Relaxed point defects in BaSr2V2O8 (R-3m)

Each is one defect in a periodic cell, named by the atoms that it adds and removes. Nearby atoms may have rearranged, and its site needn't be the most stable one. Unless it was free, the lattice is the bulk crystal's, which may come from another functional.

One O vacancy (Ba6O47Sr12V12, charge +1, atomic moments summing to 0.8 μB), loosely relaxed in HSE06:
77
Lattice="-2.8253 -8.1559 6.829 -8.4759 1.6312 6.829 -8.4759 -1.6312 -6.829" pbc="T T T"
O -10.138 -2.176 -4.725
Sr -8.467 -1.571 -2.899
O -9.631 -3.697 -2.185
O -6.041 -1.713 -2.15
O -11.429 -1.609 -2.115
O -12.281 -4.16 -1.6
V -5.723 -3.304 -1.589
V -10.995 -3.081 -1.388
O -11.259 -6.577 -0.158
O -2.952 -1.655 -0.072
O -13.953 -1.605 -0.12
Ba -8.436 -5.101 -0.027
Ba -5.526 -0.033 0.005
O -5.89 -3.278 0.095
O -10.426 -2.743 0.244
V -11.316 -6.548 1.526
V -8.762 -1.77 1.539
V -2.858 -1.665 1.62
V -14.09 -1.629 1.564
O -7.379 -0.797 1.779
O -11.037 -8.139 2.099
O -12.829 -5.97 2.085
O -10.076 -5.545 2.12
O -4.464 -5.356 2.094
O -8.396 -3.332 2.136
O -13.763 -3.221 2.112
O -15.657 -1.136 2.055
O -7.169 -5.945 2.151
O -15.751 -5.576 2.167
O -2.452 -3.23 2.17
O -10.086 -0.952 2.241
O -12.937 -0.54 2.194
O -4.387 -1.211 2.253
Sr -14.144 -8.104 2.638
Sr -5.912 -3.244 2.563
Sr -8.485 -8.124 2.652
Sr -16.92 -3.315 2.655
Sr -11.272 -3.284 2.732
Sr -14.085 -4.93 4.148
Sr -2.923 -4.823 4.143
Sr -8.528 -4.975 4.18
Sr -11.354 0.021 4.194
Sr -5.489 -0.036 4.237
O -17.348 -4.996 4.632
O -15.347 -2.774 4.623
O -6.92 -2.102 4.625
O -12.558 -7.571 4.697
O -6.912 -7.503 4.665
O -9.813 -7.167 4.728
O -15.475 -7.086 4.65
O -4.153 -7.053 4.672
O -11.544 -4.965 4.699
O -5.9 -4.879 4.669
O -9.671 -2.722 4.707
O -8.838 -0.059 4.723
O -12.632 -2.171 4.76
V -17.004 -6.564 5.22
V -5.655 -6.483 5.234
V -8.459 -1.64 5.236
V -11.314 -6.56 5.287
O -14.167 -4.922 6.704
O -8.498 -4.949 6.72
Ba -2.875 -8.147 6.8
Ba -11.262 -3.285 6.843
Ba -5.81 -3.294 6.839
Ba -14.257 -7.974 6.869
O -16.939 -6.504 6.92
O -5.673 -6.503 6.929
O -8.398 -1.692 6.929
O -11.37 -6.571 6.972
V -8.521 -4.975 8.416
V -14.12 -4.841 8.403
O -8.237 -6.576 8.975
O -13.83 -6.406 9.011
O -10.038 -4.443 8.974
Sr -11.293 -6.69 9.495
O -9.704 -6.055 11.535

One O vacancy (Ba6O47Sr12V12), loosely relaxed in HSE06:
77
Lattice="-2.8253 -8.1559 6.829 -8.4759 1.6312 6.829 -8.4759 -1.6312 -6.829" pbc="T T T"
O -9.893 -2.47 -4.679
Sr -8.48 -1.637 -2.711
O -7.056 -4.05 -2.121
O -9.893 -4.05 -2.121
O -11.267 -1.654 -2.118
O -5.676 -1.652 -2.118
V -11.296 -3.263 -1.547
V -5.654 -3.261 -1.546
O -11.298 -6.545 -0.15
O -14.134 -1.616 -0.147
O -2.813 -1.615 -0.147
Ba -8.481 -4.997 0.012
Ba -14.115 -4.883 -0.008
O -11.329 -3.285 0.152
O -5.624 -3.277 0.153
V -11.311 -6.546 1.554
V -14.144 -1.627 1.557
V -2.807 -1.632 1.556
V -8.476 -1.635 1.748
O -11.318 -8.147 2.147
O -15.559 -5.698 2.135
O -12.694 -5.74 2.143
O -7.038 -5.744 2.147
O -8.471 -3.305 2.121
O -14.128 -3.228 2.145
O -2.81 -3.234 2.141
O -15.535 -0.834 2.149
O -9.93 -0.815 2.121
O -7.033 -0.79 2.121
O -9.92 -5.768 2.154
O -12.779 -0.804 2.156
O -4.175 -0.813 2.158
Sr -11.291 -3.257 2.649
Sr -5.661 -3.26 2.647
Sr -14.13 -8.153 2.656
Sr -8.475 -8.156 2.661
Sr -16.953 -3.271 2.652
Sr -14.12 -4.888 4.167
Sr -8.475 -4.892 4.159
Sr -2.833 -4.9 4.16
Sr -11.296 -0.002 4.162
Sr -5.654 -0.006 4.158
O -12.684 -7.354 4.706
O -9.919 -7.356 4.71
O -15.575 -7.331 4.662
O -7.025 -7.319 4.666
O -4.255 -7.319 4.676
O -16.966 -4.935 4.66
O -11.306 -4.937 4.673
O -5.638 -4.917 4.68
O -12.749 -2.428 4.676
O -9.865 -2.444 4.693
O -7.081 -2.43 4.689
O -4.2 -2.426 4.668
O -8.485 -0.03 4.686
V -16.961 -6.534 5.254
V -11.302 -6.532 5.281
V -5.641 -6.52 5.264
V -8.476 -1.634 5.268
O -14.145 -4.905 6.674
O -8.46 -4.892 6.672
Ba -14.209 -8.113 6.841
Ba -8.385 -8.106 6.841
Ba -11.307 -3.268 6.822
Ba -8.481 1.623 6.817
O -16.954 -6.528 6.96
O -11.302 -6.498 6.98
O -5.651 -6.529 6.97
O -8.473 -1.63 6.972
V -14.124 -4.895 8.379
V -8.464 -4.878 8.375
O -14.13 -6.491 8.976
O -8.443 -6.473 8.975
O -12.739 -4.088 8.964
O -9.857 -4.085 8.96
Sr -11.3 -6.54 9.472
O -9.87 -5.707 11.5

One Ba vacancy (Ba5O48Sr12V12), relaxed in r2SCAN:
77
Lattice="-2.8253 -8.1559 6.829 -11.3012 -6.5247 13.658 -8.4759 -1.6312 -6.829" pbc="T T T"
O -6.015 -1.682 -2.14
O -9.805 -3.761 -2.027
V -5.64 -3.261 -1.591
O -11.293 -6.357 -0.108
O -2.814 -1.756 -0.121
Ba -8.489 -4.946 0.022
O -5.568 -3.283 0.109
V -11.279 -6.516 1.586
V -2.797 -1.649 1.575
O -7.159 -5.977 2.135
O -12.897 -10.428 2.204
O -10.972 -8.076 2.168
O -12.821 -5.989 2.162
O -4.386 -5.589 2.172
O -10.065 -5.444 2.179
O -2.555 -3.249 2.178
Sr -14.088 -8.202 2.584
Sr -8.485 -8.218 2.624
Sr -5.567 -3.309 2.625
Sr -8.452 -4.865 4.138
Sr -11.357 -9.728 4.153
Sr -2.848 -5.014 4.28
O -15.436 -7.116 4.636
O -5.89 -4.98 4.632
O -14.503 -9.817 4.714
O -6.905 -7.616 4.678
O -12.524 -7.476 4.677
O -4.188 -7.178 4.702
O -9.755 -7.026 4.719
O -4.071 -2.696 4.676
V -14.197 -11.406 5.294
V -5.67 -6.572 5.263
V -11.27 -6.457 5.263
O -17.719 -10.341 6.666
O -11.415 -9.741 6.696
O -8.456 -4.696 6.66
Ba -8.444 -8.172 6.807
Ba -14.022 -8.086 6.797
Ba -5.567 -3.449 6.821
O -14.345 -11.362 6.987
O -11.313 -6.456 6.961
O -5.816 -6.435 6.954
V -17.166 -9.926 8.419
V -11.332 -9.767 8.389
V -8.478 -4.822 8.355
O -15.891 -8.858 8.613
O -11.014 -11.358 8.945
O -7.158 -9.22 8.946
O -10.092 -8.699 8.9
O -8.235 -6.441 8.882
O -18.555 -13.593 8.975
O -12.851 -9.258 9.021
O -13.895 -6.546 8.978
O -16.723 -11.42 9.058
O -18.498 -9.342 9.206
Sr -14.18 -11.397 9.476
Sr -11.271 -6.431 9.49
Sr -19.87 -11.442 9.676
Sr -8.497 -8.072 10.836
Sr -16.956 -13.135 10.997
Sr -13.938 -8.089 11.112
O -9.753 -10.391 11.316
O -15.407 -10.244 11.438
O -11.365 -8.201 11.381
O -14.352 -13.013 11.517
O -9.678 -5.92 11.503
O -20.068 -13.092 11.552
O -18.146 -10.898 11.571
O -12.442 -10.648 11.784
V -11.089 -9.691 12.05
V -19.759 -14.7 12.105
O -16.888 -13.082 13.539
Ba -14.28 -11.408 13.675
O -19.603 -14.669 13.794
O -10.443 -9.511 13.814
V -16.957 -13.102 15.237
O -12.81 -12.417 15.775

One interstitial He atom (Ba4HeO32Sr8V8), relaxed in r2SCAN with the lattice free:
53
Lattice="5.7098 3.242 -6.798 -0.0107 6.5745 6.8323 0.0235 0.0584 20.4412" pbc="T T T"
Sr 5.689 3.241 -2.673
O 4.519 5.536 -2.145
V 2.858 1.652 -1.557
Ba 3.141 4.761 0.018
O 2.865 1.699 0.143
O 0.314 1.768 2.145
O 3.399 6.646 2.147
O 4.277 3.733 2.18
Sr 2.82 5.033 4.107
O 5.35 4.824 4.638
O 1.592 2.786 4.652
O 4.356 7.627 4.72
V 0.071 3.309 5.247
V 5.6 3.24 5.263
O 2.742 5.051 6.67
Ba 5.635 6.484 6.832
O 0.084 3.2 6.939
O 5.204 3.33 6.912
V 2.772 4.958 8.361
O 2.949 3.346 8.936
O 1.352 0.911 8.986
O 1.274 5.545 8.966
O 4.069 5.919 8.96
Sr 5.559 3.272 9.448
Sr 0.139 3.223 9.493
Sr 2.847 8.184 9.524
O 4.505 8.671 11.426
O 4.346 4.371 11.486
O 2.495 6.503 11.498
O 1.605 3.844 11.59
V 2.837 4.936 12.097
O 0 6.563 13.525
Ba 5.697 3.376 13.646
Ba 2.871 8.204 13.623
O 2.917 5.024 13.787
V 0.065 6.501 15.224
O 1.36 2.077 15.694
O 4.082 2.859 15.821
O 0.369 4.899 15.758
O 4.286 7.261 15.781
Sr 2.907 5.06 16.313
Sr 0.08 3.254 17.756
Sr 2.89 8.207 17.896
O 2.649 3.309 18.295
O 5.506 8.215 18.36
O 1.512 6.111 18.585
O 0.017 3.316 20.284
O 3.084 8.344 20.355
He 1.548 6.556 21.14
V 0.072 3.406 21.976
V 2.965 8.273 22.047
O 1.319 4.473 22.496
O 1.587 7.308 25.13
